Relaxed structures: P63/mmc Tl(0001) on P-3m1 La2O2Se(0001)

4 cells of Tl(0001) on 3 of La2O2Se(0001), with [2-1-10] along [1-100]; the film is strained by +0.8% and +0.8% in the plane and −0.7% along its normal. The learned potential PET-MAD placed the film on the substrate, for up to three pairs of terminations. DFT then relaxed up to 6 Å on each side of the interface, with the rest of the substrate held and the rest of the film rigid, and the same atoms of each slab alone.

The interface (La18O18Se9Tl20), relaxed in r2SCAN+rVV10:
65
Lattice="0 7.0564 0 -6.111 -3.5282 0 0 0 48" pbc="T T F"
O -2.039 -1.178 7.306
O -4.076 2.351 7.306
O -0.002 2.351 7.306
La -4.077 -2.352 7.85
La -2.04 1.176 7.85
La -0.003 4.704 7.85
Se -4.075 0.003 9.931
Se -0.001 0.003 9.931
Se -2.038 3.531 9.931
La -2.037 -1.176 12.004
La -4.074 2.352 12.004
La 0 2.352 12.004
O -4.074 -2.352 12.634
O -2.037 1.176 12.634
O 0 4.704 12.634
O -2.037 -1.176 14.404
O -4.074 2.352 14.404
O 0 2.352 14.404
La -4.074 -2.352 15.035
La -2.037 1.176 15.035
La 0 4.704 15.035
Se -4.074 0 17.096
Se 0 0 17.096
Se -2.037 3.528 17.096
La -2.037 -1.176 19.157
La -4.074 2.352 19.157
La 0 2.352 19.157
O -4.074 -2.352 19.787
O -2.037 1.176 19.787
O 0 4.704 19.787
O -2.037 -1.176 21.557
O -4.074 2.352 21.557
O 0 2.352 21.557
La -4.074 -2.352 22.188
La -2.037 1.175 22.188
La 0 4.704 22.188
Se -4.073 0.006 24.249
Se -6.102 3.522 24.249
Se -2.046 3.522 24.249
La -4.074 2.346 26.343
La -0.003 2.35 26.288
La -2.034 5.876 26.289
O -4.075 -2.344 26.845
O -2.027 1.165 26.839
O -0.01 4.695 26.837
Tl -4.108 -1.467 29.52
Tl -1.205 0.615 29.529
Tl -0.895 4.095 29.542
Tl -4.13 2.249 29.921
Tl -2.055 5.794 32.323
Tl -5.133 0.46 32.406
Tl -2.015 2.28 32.397
Tl -5.144 4.081 32.398
Tl -4.139 -1.337 35.047
Tl -1.083 0.427 35.047
Tl -4.139 2.192 35.047
Tl -1.083 3.956 35.047
Tl -5.159 0.424 37.778
Tl -2.103 2.188 37.778
Tl -5.159 3.952 37.778
Tl -2.103 5.717 37.778
Tl -4.138 -1.339 40.568
Tl -1.082 0.425 40.568
Tl -4.138 2.189 40.568
Tl -1.082 3.953 40.568

The strained slab of P63/mmc Tl(0001) alone (Tl20), relaxed in r2SCAN+rVV10:
20
Lattice="0 7.0564 0 -6.111 -3.5282 0 0 0 25.6" pbc="T T F"
Tl -4.095 -1.312 7.416
Tl -1.04 0.452 7.416
Tl -4.095 2.216 7.416
Tl -1.04 3.98 7.416
Tl -5.097 0.484 10.134
Tl -2.041 2.248 10.134
Tl -5.097 4.012 10.134
Tl -2.041 5.776 10.134
Tl -4.103 -1.324 12.8
Tl -1.047 0.44 12.8
Tl -4.103 2.204 12.8
Tl -1.047 3.968 12.8
Tl -5.122 0.437 15.531
Tl -2.067 2.201 15.531
Tl -5.122 3.965 15.531
Tl -2.067 5.729 15.531
Tl -4.102 -1.327 18.321
Tl -1.046 0.437 18.321
Tl -4.102 2.201 18.321
Tl -1.046 3.966 18.321
